Relaxed structures from a DFT study of Al at the Σ5 (310)[001] symmetric tilt grain boundary in fcc Ir

They can include metastable forms and reference structures, such as a clean host or a free molecule. Learned potentials proposed many of the starting structures, and made any amorphous part.

A periodic cell (AlIr175), relaxed in r2SCAN with the first 24 atoms held:
176
Lattice="7.69 6.0794 0 -7.69 6.0794 0 0 0 27.5599" pbc="T T T"
Ir -0.961 2.527 0.591
Ir 2.884 2.526 0.591
Ir -0.961 8.606 0.591
Ir 2.884 8.606 0.591
Ir -6.729 6.672 1.089
Ir -2.884 6.672 1.089
Ir 0.961 6.672 1.089
Ir 4.806 6.672 1.089
Ir -4.806 4.866 1.811
Ir -0.961 4.866 1.811
Ir 2.884 4.866 1.811
Ir -0.961 10.945 1.811
Ir -0.961 1.826 25.749
Ir -4.806 7.905 25.749
Ir -0.961 7.905 25.749
Ir 2.884 7.905 25.749
Ir -2.884 3.633 26.471
Ir 0.961 3.632 26.471
Ir -2.884 9.712 26.471
Ir 0.961 9.712 26.471
Ir -4.806 5.566 26.968
Ir -0.961 5.566 26.968
Ir 2.884 5.566 26.968
Ir 6.729 5.566 26.968
Ir -2.883 3.02 2.315
Ir 0.962 3.02 2.316
Ir -2.883 9.098 2.319
Ir 0.962 9.1 2.316
Ir -0.962 1.224 2.915
Ir -4.806 7.305 2.914
Ir -0.962 7.305 2.914
Ir 2.885 7.304 2.915
Ir -6.732 5.453 3.541
Ir -2.885 5.453 3.541
Ir 0.96 5.453 3.541
Ir 4.804 5.451 3.544
Ir -0.963 3.642 4.189
Ir 2.88 3.641 4.19
Ir -0.961 9.72 4.19
Ir 2.882 9.721 4.189
Ir 0.961 1.83 4.758
Ir -2.885 7.91 4.76
Ir 0.96 7.909 4.758
Ir 4.805 7.911 4.758
Ir -4.808 6.08 5.36
Ir -0.962 6.08 5.36
Ir 2.885 6.078 5.36
Ir 6.726 6.079 5.361
Ir -2.886 4.265 5.98
Ir 0.957 4.264 5.981
Ir 4.804 4.262 5.994
Ir 0.962 10.343 5.981
Ir -0.963 2.425 6.607
Ir 2.882 2.424 6.609
Ir -0.964 8.504 6.609
Ir 2.882 8.504 6.607
Ir -6.731 6.71 7.175
Ir -2.887 6.706 7.18
Ir 0.958 6.71 7.175
Ir 4.804 6.708 7.178
Ir -4.807 4.871 7.808
Ir -0.963 4.871 7.808
Ir 2.872 4.869 7.813
Ir -0.954 10.948 7.812
Ir 0.958 3.049 8.426
Ir -2.887 3.057 8.425
Ir -2.887 9.14 8.418
Ir 0.957 9.128 8.426
Ir -0.963 1.225 9.024
Ir -4.804 7.3 9.039
Ir -0.97 7.3 9.04
Ir 2.879 7.304 9.024
Ir -6.731 5.493 9.591
Ir -2.886 5.493 9.618
Ir 0.96 5.493 9.59
Ir 4.803 5.497 9.6
Ir -0.969 3.686 10.249
Ir 2.876 3.67 10.249
Ir -0.96 9.749 10.249
Ir 2.885 9.765 10.249
Ir 0.965 1.831 10.868
Ir -2.888 7.915 10.866
Ir 0.949 7.91 10.868
Ir 4.802 7.891 10.856
Ir -4.804 6.099 11.501
Ir -0.974 6.099 11.503
Ir 2.875 6.117 11.463
Ir 6.728 6.116 11.462
Ir -2.888 4.255 11.97
Ir 0.95 4.27 11.975
Ir 4.8 4.262 11.971
Ir 0.961 10.349 11.975
Ir -0.963 2.442 12.681
Ir 2.868 2.496 12.7
Ir 2.878 8.522 12.68
Ir -0.954 8.577 12.702
Ir -6.737 6.613 13.189
Al -2.89 6.59 13.184
Ir 0.963 6.613 13.189
Ir 4.803 6.599 13.189
Ir -2.884 3.538 14.365
Ir 0.951 3.535 14.371
Ir -2.885 9.619 14.368
Ir 0.969 9.614 14.371
Ir -4.835 5.446 14.87
Ir -0.937 5.447 14.869
Ir 2.883 5.469 14.86
Ir 6.724 5.469 14.86
Ir -2.887 7.257 15.542
Ir 0.952 1.198 15.595
Ir 0.962 7.278 15.595
Ir 4.802 7.272 15.594
Ir -0.971 3.037 16.095
Ir 2.88 3.047 16.085
Ir -0.963 9.127 16.085
Ir 2.887 9.116 16.095
Ir -2.887 4.849 16.68
Ir 0.956 4.84 16.694
Ir 4.803 4.836 16.69
Ir 0.96 10.919 16.693
Ir -4.806 6.691 17.3
Ir -0.967 6.691 17.3
Ir 2.881 6.694 17.322
Ir 6.726 6.693 17.322
Ir -2.884 2.424 17.969
Ir 0.962 2.425 17.965
Ir -2.885 8.509 17.958
Ir 0.96 8.505 17.965
Ir -4.805 4.241 18.532
Ir -0.967 4.241 18.532
Ir 2.874 4.239 18.523
Ir -0.956 10.319 18.523
Ir -6.732 6.072 19.138
Ir -2.887 6.077 19.13
Ir 0.959 6.072 19.138
Ir 4.803 6.069 19.138
Ir -0.962 1.808 19.755
Ir -4.808 7.887 19.752
Ir -0.962 7.887 19.753
Ir 2.882 7.888 19.755
Ir 0.957 3.65 20.382
Ir -2.886 3.652 20.382
Ir -2.885 9.726 20.369
Ir 0.961 9.729 20.382
Ir -4.806 5.448 20.952
Ir -0.963 5.448 20.952
Ir 2.882 5.445 20.951
Ir 6.729 5.445 20.951
Ir 0.96 1.21 21.58
Ir -2.886 7.288 21.578
Ir 0.959 7.29 21.58
Ir 4.804 7.289 21.579
Ir -0.962 3.027 22.199
Ir 2.883 3.027 22.199
Ir -0.96 9.106 22.199
Ir 2.885 9.106 22.199
Ir -2.884 4.858 22.804
Ir 0.96 4.858 22.803
Ir 4.806 4.856 22.796
Ir 0.962 10.938 22.803
Ir -4.807 6.672 23.37
Ir -0.963 6.672 23.371
Ir 2.882 6.671 23.37
Ir 6.727 6.671 23.37
Ir -2.884 2.404 24.018
Ir 0.961 2.405 24.018
Ir -2.884 8.485 24.017
Ir 0.96 8.484 24.018
Ir -4.806 4.259 24.645
Ir -0.96 4.258 24.645
Ir 2.885 4.258 24.643
Ir -0.961 10.338 24.643
Ir -6.728 6.054 25.243
Ir -2.883 6.054 25.243
Ir 0.962 6.053 25.243
Ir 4.807 6.054 25.243

A periodic cell (Ir176), relaxed in r2SCAN with the first 24 atoms held:
176
Lattice="7.69 6.0794 0 -7.69 6.0794 0 0 0 27.5599" pbc="T T T"
Ir -0.961 2.527 0.591
Ir 2.884 2.526 0.591
Ir -0.961 8.606 0.591
Ir 2.884 8.606 0.591
Ir -6.729 6.672 1.089
Ir -2.884 6.672 1.089
Ir 0.961 6.672 1.089
Ir 4.806 6.672 1.089
Ir -4.806 4.866 1.811
Ir -0.961 4.866 1.811
Ir 2.884 4.866 1.811
Ir -0.961 10.945 1.811
Ir -0.961 1.826 25.749
Ir -4.806 7.905 25.749
Ir -0.961 7.905 25.749
Ir 2.884 7.905 25.749
Ir -2.884 3.633 26.471
Ir 0.961 3.632 26.471
Ir -2.884 9.712 26.471
Ir 0.961 9.712 26.471
Ir -4.806 5.566 26.968
Ir -0.961 5.566 26.968
Ir 2.884 5.566 26.968
Ir 6.729 5.566 26.968
Ir -2.883 3.017 2.315
Ir 0.962 3.017 2.315
Ir -2.883 9.097 2.315
Ir 0.962 9.097 2.315
Ir -0.961 1.223 2.914
Ir -4.806 7.302 2.914
Ir -0.961 7.302 2.914
Ir 2.884 7.302 2.914
Ir -6.73 5.449 3.54
Ir -2.885 5.449 3.54
Ir 0.96 5.449 3.54
Ir 4.805 5.449 3.54
Ir -0.963 3.637 4.188
Ir 2.882 3.637 4.187
Ir -0.963 9.716 4.188
Ir 2.882 9.716 4.188
Ir 0.96 1.825 4.756
Ir -2.885 7.904 4.756
Ir 0.96 7.904 4.756
Ir 4.805 7.904 4.756
Ir -4.807 6.073 5.358
Ir -0.962 6.073 5.358
Ir 2.883 6.072 5.359
Ir 6.728 6.072 5.359
Ir -2.886 4.257 5.978
Ir 0.959 4.257 5.978
Ir 4.804 4.257 5.978
Ir 0.959 10.337 5.978
Ir -0.963 2.416 6.605
Ir 2.882 2.416 6.604
Ir -0.963 8.495 6.605
Ir 2.882 8.495 6.605
Ir -6.731 6.7 7.175
Ir -2.886 6.699 7.175
Ir 0.959 6.699 7.175
Ir 4.804 6.7 7.175
Ir -4.808 4.858 7.802
Ir -0.963 4.858 7.802
Ir 2.882 4.858 7.802
Ir -0.963 10.937 7.802
Ir -2.887 3.043 8.422
Ir 0.958 3.043 8.422
Ir -2.887 9.122 8.422
Ir 0.958 9.122 8.422
Ir -0.964 1.211 9.024
Ir -4.809 7.291 9.024
Ir -0.964 7.291 9.024
Ir 2.881 7.291 9.024
Ir -6.731 5.479 9.592
Ir -2.886 5.479 9.592
Ir 0.959 5.479 9.592
Ir 4.804 5.479 9.592
Ir -0.964 3.666 10.24
Ir 2.881 3.666 10.24
Ir -0.964 9.745 10.24
Ir 2.881 9.745 10.24
Ir 0.958 1.813 10.866
Ir -2.888 7.893 10.866
Ir 0.957 7.893 10.866
Ir 4.802 7.893 10.866
Ir -4.811 6.098 11.465
Ir -0.966 6.098 11.465
Ir 2.879 6.098 11.465
Ir 6.724 6.098 11.465
Ir -2.889 4.251 11.969
Ir 0.957 4.25 11.969
Ir 4.801 4.251 11.969
Ir 0.956 10.33 11.969
Ir -0.965 2.441 12.692
Ir 2.88 2.441 12.693
Ir -0.965 8.521 12.693
Ir 2.88 8.521 12.692
Ir -6.732 6.589 13.189
Ir -2.887 6.589 13.189
Ir 0.958 6.589 13.189
Ir 4.803 6.589 13.189
Ir -2.885 3.547 14.37
Ir 0.96 3.546 14.371
Ir -2.885 9.626 14.37
Ir 0.96 9.626 14.371
Ir -4.809 5.48 14.867
Ir -0.964 5.48 14.867
Ir 2.881 5.48 14.867
Ir 6.727 5.48 14.867
Ir 0.958 1.208 15.591
Ir -2.887 7.288 15.591
Ir 0.957 7.288 15.591
Ir 4.802 7.287 15.591
Ir -0.964 3.057 16.095
Ir 2.881 3.057 16.094
Ir -0.964 9.136 16.094
Ir 2.881 9.137 16.095
Ir -2.887 4.852 16.693
Ir 0.958 4.851 16.693
Ir 4.803 4.852 16.693
Ir 0.958 10.931 16.693
Ir -4.809 6.705 17.319
Ir -0.964 6.705 17.319
Ir 2.881 6.704 17.319
Ir 6.726 6.705 17.319
Ir -2.884 2.437 17.967
Ir 0.961 2.437 17.967
Ir -2.884 8.517 17.967
Ir 0.961 8.517 17.967
Ir -4.808 4.25 18.535
Ir -0.964 4.25 18.535
Ir 2.881 4.25 18.535
Ir -0.963 10.33 18.535
Ir -6.731 6.081 19.138
Ir -2.887 6.081 19.138
Ir 0.958 6.081 19.138
Ir 4.803 6.081 19.138
Ir -0.962 1.817 19.757
Ir -4.807 7.896 19.757
Ir -0.962 7.896 19.757
Ir 2.883 7.896 19.757
Ir -2.886 3.659 20.384
Ir 0.959 3.659 20.384
Ir -2.885 9.738 20.384
Ir 0.96 9.738 20.384
Ir -4.807 5.454 20.955
Ir -0.962 5.454 20.955
Ir 2.883 5.454 20.955
Ir 6.728 5.454 20.955
Ir 0.96 1.217 21.582
Ir -2.885 7.296 21.582
Ir 0.96 7.296 21.582
Ir 4.805 7.296 21.582
Ir -0.961 3.032 22.201
Ir 2.884 3.032 22.201
Ir -0.961 9.112 22.201
Ir 2.884 9.112 22.201
Ir -2.884 4.863 22.804
Ir 0.961 4.863 22.804
Ir 4.806 4.863 22.804
Ir 0.961 10.943 22.804
Ir -4.808 6.676 23.372
Ir -0.963 6.676 23.372
Ir 2.882 6.676 23.372
Ir 6.727 6.676 23.372
Ir -2.884 2.408 24.02
Ir 0.961 2.408 24.02
Ir -2.884 8.488 24.02
Ir 0.961 8.488 24.02
Ir -4.805 4.261 24.645
Ir -0.96 4.261 24.645
Ir 2.884 4.261 24.645
Ir -0.96 10.341 24.645
Ir -6.728 6.056 25.244
Ir -2.883 6.056 25.244
Ir 0.962 6.056 25.244
Ir 4.807 6.056 25.244

A slab (AlIr175), relaxed in r2SCAN with the first 24 atoms held:
176
Lattice="7.69 6.0794 0 -7.69 6.0794 0 0 0 39.18" pbc="T T F"
Ir -0.961 1.838 17.777
Ir -4.806 7.916 17.777
Ir -0.96 7.917 17.777
Ir 2.884 7.917 17.777
Ir -2.883 3.642 18.5
Ir 0.962 3.641 18.5
Ir -2.883 9.721 18.5
Ir 0.962 9.721 18.5
Ir -4.806 5.579 18.999
Ir -0.961 5.579 18.999
Ir 2.884 5.579 18.999
Ir 6.73 5.579 18.999
Ir -0.961 2.539 20.18
Ir 2.884 2.539 20.18
Ir -0.96 8.618 20.18
Ir 2.884 8.618 20.18
Ir -6.728 6.681 20.678
Ir -2.883 6.681 20.678
Ir 0.962 6.681 20.678
Ir 4.807 6.681 20.678
Ir -4.806 4.878 21.401
Ir -0.961 4.878 21.401
Ir 2.884 4.877 21.401
Ir -0.96 10.957 21.401
Ir -2.888 3.672 6.49
Ir 0.957 3.671 6.49
Ir -2.888 9.751 6.49
Ir 0.957 9.751 6.49
Ir -4.81 5.444 7.029
Ir -0.965 5.444 7.029
Ir 2.88 5.444 7.029
Ir 6.725 5.444 7.029
Ir 0.959 1.213 7.558
Ir -2.886 7.292 7.559
Ir 0.959 7.292 7.558
Ir 4.804 7.292 7.558
Ir -0.965 3.025 8.089
Ir 2.88 3.026 8.089
Ir -0.965 9.105 8.089
Ir 2.88 9.105 8.088
Ir -2.885 4.899 8.76
Ir 0.96 4.899 8.759
Ir 4.805 4.899 8.76
Ir 0.96 10.978 8.759
Ir -4.807 6.736 9.355
Ir -0.962 6.736 9.355
Ir 2.883 6.736 9.355
Ir 6.728 6.736 9.355
Ir -2.885 2.439 9.96
Ir 0.96 2.439 9.96
Ir -2.885 8.518 9.96
Ir 0.96 8.518 9.96
Ir -4.807 4.262 10.563
Ir -0.962 4.262 10.563
Ir 2.883 4.261 10.563
Ir -0.962 10.341 10.563
Ir -6.73 6.092 11.166
Ir -2.885 6.092 11.166
Ir 0.96 6.092 11.166
Ir 4.805 6.092 11.166
Ir -0.963 1.833 11.796
Ir -4.808 7.912 11.796
Ir -0.963 7.912 11.796
Ir 2.882 7.912 11.796
Ir -2.885 3.655 12.393
Ir 0.96 3.655 12.393
Ir -2.885 9.734 12.393
Ir 0.96 9.734 12.393
Ir -4.806 5.466 12.983
Ir -0.962 5.466 12.983
Ir 2.883 5.466 12.983
Ir 6.728 5.466 12.983
Ir 0.96 1.229 13.616
Ir -2.885 7.309 13.616
Ir 0.96 7.309 13.616
Ir 4.805 7.309 13.616
Ir -0.962 3.044 14.23
Ir 2.883 3.044 14.23
Ir -0.962 9.123 14.23
Ir 2.883 9.123 14.23
Ir -2.885 4.872 14.826
Ir 0.96 4.872 14.826
Ir 4.805 4.872 14.827
Ir 0.96 10.951 14.826
Ir -4.806 6.685 15.397
Ir -0.961 6.685 15.398
Ir 2.884 6.685 15.398
Ir 6.729 6.685 15.398
Ir -2.884 2.422 16.051
Ir 0.961 2.422 16.051
Ir -2.884 8.501 16.051
Ir 0.961 8.502 16.051
Ir -4.806 4.273 16.672
Ir -0.96 4.273 16.672
Ir 2.884 4.273 16.673
Ir -0.96 10.353 16.672
Ir -6.728 6.066 17.274
Ir -2.884 6.066 17.275
Ir 0.961 6.066 17.274
Ir 4.807 6.066 17.275
Ir -2.883 3.025 21.904
Ir 0.961 3.027 21.904
Ir -2.884 9.106 21.906
Ir 0.962 9.106 21.904
Ir -0.963 1.231 22.508
Ir -4.806 7.313 22.505
Ir -0.961 7.313 22.505
Ir 2.886 7.311 22.508
Ir -6.73 5.463 23.126
Ir -2.884 5.463 23.127
Ir 0.962 5.462 23.127
Ir 4.806 5.458 23.134
Ir -0.961 3.646 23.781
Ir 2.882 3.646 23.78
Ir -0.96 9.725 23.78
Ir 2.883 9.726 23.781
Ir 0.959 1.832 24.352
Ir -2.885 7.913 24.35
Ir 0.962 7.912 24.352
Ir 4.805 7.913 24.353
Ir -4.807 6.085 24.948
Ir -0.961 6.085 24.948
Ir 2.885 6.082 24.95
Ir 6.726 6.083 24.949
Ir -2.884 4.269 25.562
Ir 0.959 4.269 25.562
Ir 4.805 4.265 25.579
Ir 0.962 10.347 25.562
Ir -0.96 2.427 26.196
Ir 2.882 2.426 26.195
Ir -0.959 8.507 26.194
Ir 2.882 8.506 26.196
Ir -6.728 6.697 26.78
Ir -2.885 6.698 26.783
Ir 0.958 6.697 26.782
Ir 4.805 6.697 26.789
Ir -4.808 4.874 27.384
Ir -0.962 4.874 27.384
Ir 2.873 4.875 27.394
Ir -0.953 10.956 27.392
Ir 0.965 3.047 28.016
Ir -2.885 3.053 28.012
Ir -2.884 9.148 27.983
Ir 0.955 9.128 28.017
Ir -0.958 1.223 28.617
Ir -4.802 7.302 28.615
Ir -0.969 7.302 28.616
Ir 2.879 7.303 28.616
Ir -6.733 5.479 29.203
Ir -2.885 5.485 29.228
Ir 0.964 5.479 29.203
Ir 4.805 5.479 29.225
Ir -0.964 3.7 29.825
Ir 2.888 3.684 29.838
Ir -0.967 9.764 29.837
Ir 2.886 9.779 29.825
Ir 0.971 1.86 30.422
Ir -2.885 7.946 30.411
Ir 0.948 7.939 30.421
Ir 4.805 7.93 30.414
Ir -4.806 6.063 31.087
Ir -0.969 6.064 31.09
Ir 2.881 6.062 31.085
Ir 6.726 6.062 31.084
Ir -2.886 4.237 31.596
Ir 4.804 4.247 31.627
Ir 0.947 4.258 31.62
Ir 0.971 10.336 31.621
Ir -0.955 2.398 32.145
Ir 2.871 8.477 32.145
Ir 2.883 2.399 32.174
Ir -0.965 8.48 32.175
Ir -6.73 6.707 32.684
Al -2.888 6.695 32.658
Ir 0.955 6.707 32.684
Ir 4.803 6.709 32.688

A slab (AlIr175), relaxed in r2SCAN with the first 24 atoms held:
176
Lattice="7.69 6.0794 0 -7.69 6.0794 0 0 0 39.18" pbc="T T F"
Ir -0.961 1.838 17.777
Ir -4.806 7.916 17.777
Ir -0.96 7.917 17.777
Ir 2.884 7.917 17.777
Ir -2.883 3.642 18.5
Ir 0.962 3.641 18.5
Ir -2.883 9.721 18.5
Ir 0.962 9.721 18.5
Ir -4.806 5.579 18.999
Ir -0.961 5.579 18.999
Ir 2.884 5.579 18.999
Ir 6.73 5.579 18.999
Ir -0.961 2.539 20.18
Ir 2.884 2.539 20.18
Ir -0.96 8.618 20.18
Ir 2.884 8.618 20.18
Ir -6.728 6.681 20.678
Ir -2.883 6.681 20.678
Ir 0.962 6.681 20.678
Ir 4.807 6.681 20.678
Ir -4.806 4.878 21.401
Ir -0.961 4.878 21.401
Ir 2.884 4.877 21.401
Ir -0.96 10.957 21.401
Ir -2.887 3.671 6.491
Ir 0.958 3.671 6.491
Ir -2.887 9.75 6.491
Ir 0.958 9.75 6.491
Ir -4.809 5.444 7.03
Ir -0.964 5.444 7.03
Ir 2.881 5.444 7.03
Ir 6.726 5.444 7.03
Ir 0.959 1.212 7.559
Ir -2.886 7.292 7.559
Ir 0.959 7.292 7.559
Ir 4.804 7.292 7.559
Ir -0.964 3.025 8.089
Ir 2.881 3.025 8.089
Ir -0.964 9.104 8.089
Ir 2.881 9.104 8.088
Ir -2.885 4.898 8.76
Ir 0.96 4.899 8.76
Ir 4.805 4.898 8.76
Ir 0.96 10.978 8.76
Ir -4.807 6.735 9.355
Ir -0.962 6.735 9.355
Ir 2.883 6.735 9.355
Ir 6.728 6.735 9.355
Ir -2.884 2.439 9.961
Ir 0.96 2.438 9.961
Ir -2.884 8.518 9.961
Ir 0.961 8.518 9.961
Ir -4.807 4.261 10.563
Ir -0.962 4.261 10.563
Ir 2.883 4.261 10.563
Ir -0.962 10.341 10.563
Ir -6.73 6.091 11.167
Ir -2.885 6.091 11.167
Ir 0.96 6.091 11.167
Ir 4.805 6.091 11.167
Ir -0.963 1.832 11.796
Ir -4.808 7.912 11.796
Ir -0.963 7.912 11.796
Ir 2.882 7.912 11.796
Ir -2.885 3.654 12.393
Ir 0.96 3.654 12.393
Ir -2.885 9.734 12.393
Ir 0.96 9.734 12.393
Ir -4.806 5.465 12.984
Ir -0.961 5.465 12.984
Ir 2.884 5.465 12.984
Ir 6.729 5.465 12.984
Ir 0.961 1.229 13.616
Ir -2.884 7.309 13.616
Ir 0.961 7.309 13.616
Ir 4.805 7.308 13.616
Ir -0.962 3.044 14.23
Ir 2.883 3.044 14.23
Ir -0.962 9.123 14.23
Ir 2.883 9.123 14.23
Ir -2.885 4.872 14.827
Ir 0.96 4.872 14.827
Ir 4.805 4.872 14.827
Ir 0.96 10.951 14.827
Ir -4.806 6.685 15.398
Ir -0.961 6.685 15.398
Ir 2.884 6.685 15.398
Ir 6.729 6.685 15.398
Ir -2.884 2.422 16.051
Ir 0.961 2.422 16.051
Ir -2.884 8.501 16.051
Ir 0.961 8.502 16.051
Ir -4.806 4.273 16.672
Ir -0.96 4.273 16.672
Ir 2.885 4.273 16.672
Ir -0.96 10.352 16.672
Ir -6.728 6.066 17.274
Ir -2.884 6.066 17.275
Ir 0.961 6.066 17.275
Ir 4.806 6.066 17.275
Ir -2.883 3.028 21.905
Ir 0.961 3.027 21.905
Ir -2.885 9.106 21.902
Ir 0.962 9.107 21.902
Ir -0.961 1.235 22.507
Ir -4.806 7.312 22.503
Ir -0.96 7.313 22.506
Ir 2.885 7.312 22.504
Ir -6.73 5.463 23.126
Ir -2.884 5.463 23.128
Ir 0.961 5.463 23.128
Ir 4.807 5.463 23.126
Ir -0.962 3.647 23.781
Ir 2.883 3.645 23.779
Ir -0.961 9.723 23.783
Ir 2.884 9.725 23.779
Ir 0.961 1.833 24.352
Ir -2.886 7.912 24.352
Ir 0.962 7.913 24.352
Ir 4.805 7.913 24.352
Ir -4.807 6.085 24.945
Ir -0.962 6.084 24.949
Ir 2.884 6.083 24.945
Ir 6.728 6.085 24.945
Ir -2.884 4.269 25.564
Ir 0.96 4.269 25.564
Ir 4.8 4.271 25.565
Ir 0.966 10.352 25.565
Ir -0.961 2.427 26.197
Ir 2.886 2.424 26.195
Ir -0.961 8.519 26.178
Ir 2.882 8.503 26.195
Ir -6.729 6.696 26.781
Ir -2.881 6.696 26.788
Ir 0.957 6.696 26.789
Ir 4.803 6.696 26.781
Ir -4.813 4.87 27.38
Ir -0.962 4.871 27.392
Ir 2.889 4.87 27.381
Ir -0.962 10.961 27.387
Ir -2.882 3.05 28.014
Ir 0.958 3.05 28.013
Ir -2.88 9.129 28.009
Ir 0.955 9.13 28.009
Ir -0.962 1.215 28.61
Ir -4.81 7.303 28.614
Ir -0.962 7.293 28.619
Ir 2.885 7.304 28.614
Ir -6.731 5.47 29.217
Ir -2.89 5.475 29.203
Ir 0.966 5.474 29.203
Ir 4.806 5.471 29.217
Ir 2.877 3.691 29.819
Ir -0.962 9.761 29.836
Ir 2.889 9.771 29.82
Ir -0.962 3.703 29.856
Ir 0.964 1.858 30.417
Ir -2.878 7.929 30.412
Ir 0.952 7.927 30.414
Ir 4.8 7.937 30.417
Al -0.964 6.051 31.021
Ir -4.79 6.059 31.097
Ir 2.862 6.06 31.095
Ir 6.726 6.071 31.078
Ir -2.902 4.255 31.642
Ir 0.976 4.255 31.642
Ir 4.8 4.251 31.625
Ir 0.964 10.33 31.624
Ir 2.895 2.398 32.144
Ir -0.964 8.459 32.144
Ir 2.868 8.478 32.145
Ir -0.964 2.409 32.152
Ir -6.731 6.698 32.676
Ir -2.782 6.668 32.653
Ir 0.853 6.665 32.653
Ir 4.802 6.698 32.676

A slab (AlIr176), relaxed in r2SCAN with the first 24 atoms held:
177
Lattice="7.69 6.0794 0 -7.69 6.0794 0 0 0 39.18" pbc="T T F"
Ir -0.961 1.838 17.777
Ir -4.806 7.916 17.777
Ir -0.96 7.917 17.777
Ir 2.884 7.917 17.777
Ir -2.883 3.642 18.5
Ir 0.962 3.641 18.5
Ir -2.883 9.721 18.5
Ir 0.962 9.721 18.5
Ir -4.806 5.579 18.999
Ir -0.961 5.579 18.999
Ir 2.884 5.579 18.999
Ir 6.73 5.579 18.999
Ir -0.961 2.539 20.18
Ir 2.884 2.539 20.18
Ir -0.96 8.618 20.18
Ir 2.884 8.618 20.18
Ir -6.728 6.681 20.678
Ir -2.883 6.681 20.678
Ir 0.962 6.681 20.678
Ir 4.807 6.681 20.678
Ir -4.806 4.878 21.401
Ir -0.961 4.878 21.401
Ir 2.884 4.877 21.401
Ir -0.96 10.957 21.401
Ir -2.888 3.672 6.488
Ir 0.957 3.672 6.489
Ir -2.888 9.751 6.488
Ir 0.957 9.751 6.489
Ir -4.81 5.445 7.028
Ir -0.965 5.445 7.028
Ir 2.88 5.445 7.028
Ir 6.725 5.445 7.028
Ir 0.959 1.213 7.558
Ir -2.886 7.293 7.558
Ir 0.959 7.292 7.558
Ir 4.804 7.293 7.558
Ir -0.965 3.026 8.088
Ir 2.88 3.026 8.088
Ir -0.965 9.105 8.088
Ir 2.88 9.105 8.087
Ir -2.885 4.899 8.758
Ir 0.96 4.899 8.758
Ir 4.805 4.899 8.758
Ir 0.96 10.978 8.758
Ir -4.807 6.736 9.354
Ir -0.962 6.736 9.354
Ir 2.883 6.736 9.354
Ir 6.728 6.736 9.354
Ir -2.885 2.439 9.96
Ir 0.96 2.439 9.96
Ir -2.885 8.519 9.96
Ir 0.96 8.519 9.96
Ir -4.807 4.262 10.562
Ir -0.962 4.262 10.562
Ir 2.883 4.262 10.562
Ir -0.962 10.341 10.562
Ir -6.73 6.092 11.166
Ir -2.885 6.092 11.166
Ir 0.96 6.092 11.166
Ir 4.805 6.092 11.166
Ir -0.963 1.833 11.795
Ir -4.808 7.912 11.795
Ir -0.963 7.912 11.795
Ir 2.882 7.912 11.795
Ir -2.885 3.655 12.393
Ir 0.96 3.655 12.393
Ir -2.885 9.734 12.393
Ir 0.96 9.734 12.393
Ir -4.806 5.466 12.983
Ir -0.961 5.466 12.983
Ir 2.883 5.466 12.983
Ir 6.729 5.466 12.983
Ir 0.96 1.229 13.615
Ir -2.884 7.309 13.615
Ir 0.96 7.309 13.615
Ir 4.805 7.309 13.615
Ir -0.962 3.044 14.23
Ir 2.883 3.044 14.23
Ir -0.962 9.123 14.23
Ir 2.883 9.123 14.229
Ir -2.885 4.872 14.826
Ir 0.96 4.872 14.826
Ir 4.805 4.872 14.826
Ir 0.96 10.951 14.826
Ir -4.806 6.685 15.397
Ir -0.961 6.685 15.397
Ir 2.884 6.685 15.397
Ir 6.729 6.685 15.397
Ir -2.884 2.422 16.051
Ir 0.961 2.422 16.051
Ir -2.884 8.501 16.051
Ir 0.961 8.502 16.051
Ir -4.805 4.273 16.672
Ir -0.961 4.273 16.672
Ir 2.884 4.273 16.672
Ir -0.961 10.352 16.672
Ir -6.728 6.066 17.274
Ir -2.884 6.066 17.274
Ir 0.961 6.066 17.275
Ir 4.806 6.066 17.275
Ir -2.884 3.027 21.904
Ir 0.961 3.026 21.905
Ir -2.883 9.106 21.904
Ir 0.962 9.105 21.905
Ir -0.961 1.234 22.506
Ir -4.805 7.313 22.507
Ir -0.96 7.312 22.508
Ir 2.885 7.312 22.508
Ir -6.729 5.462 23.128
Ir -2.885 5.462 23.127
Ir 0.961 5.461 23.127
Ir 4.808 5.462 23.126
Ir -0.961 3.646 23.782
Ir 2.884 3.646 23.782
Ir -0.961 9.725 23.781
Ir 2.883 9.726 23.78
Ir 0.96 1.833 24.355
Ir -2.885 7.912 24.352
Ir 0.961 7.911 24.354
Ir 4.807 7.912 24.352
Ir -4.808 6.084 24.949
Ir -0.963 6.083 24.948
Ir 2.884 6.084 24.947
Ir 6.73 6.084 24.948
Ir -2.886 4.269 25.564
Ir 0.961 4.267 25.568
Ir 4.807 4.269 25.564
Ir 0.96 10.35 25.563
Ir -0.959 2.425 26.198
Ir 2.882 2.426 26.198
Ir -0.965 8.507 26.193
Ir 2.887 8.507 26.194
Ir -6.73 6.695 26.789
Ir -2.887 6.694 26.787
Ir 0.961 6.699 26.78
Ir 4.808 6.694 26.787
Ir -4.807 4.875 27.385
Ir -0.962 4.87 27.378
Ir 2.883 4.871 27.378
Ir -0.964 10.955 27.384
Ir 0.96 3.049 28.027
Ir -2.879 3.052 28.014
Ir -2.891 9.131 28.013
Ir 0.96 9.138 28.009
Ir -0.962 1.224 28.629
Ir -4.807 7.303 28.628
Ir -0.956 7.301 28.604
Ir 2.877 7.301 28.604
Ir -6.729 5.484 29.225
Ir -2.878 5.478 29.217
Ir 0.961 5.479 29.202
Ir 4.802 5.478 29.217
Ir -0.958 3.692 29.836
Ir 2.878 3.692 29.837
Ir -0.962 9.776 29.819
Ir 2.883 9.776 29.82
Ir 0.961 1.862 30.445
Ir -2.866 7.936 30.41
Ir 0.96 7.932 30.404
Ir 4.786 7.935 30.411
Ir -4.802 6.065 31.097
Ir -0.963 6.075 31.081
Ir 2.881 6.075 31.081
Ir 6.721 6.065 31.098
Ir -2.896 4.257 31.617
Ir 4.816 4.257 31.618
Ir 0.958 10.309 31.613
Ir 0.96 4.302 31.668
Ir -0.962 8.488 32.145
Ir 2.878 8.488 32.146
Ir -0.998 2.405 32.186
Ir 2.917 2.405 32.187
Ir -6.729 6.638 32.714
Ir -2.864 6.699 32.694
Ir 0.959 6.742 32.696
Ir 4.781 6.699 32.695
Al 0.959 2.853 33.654
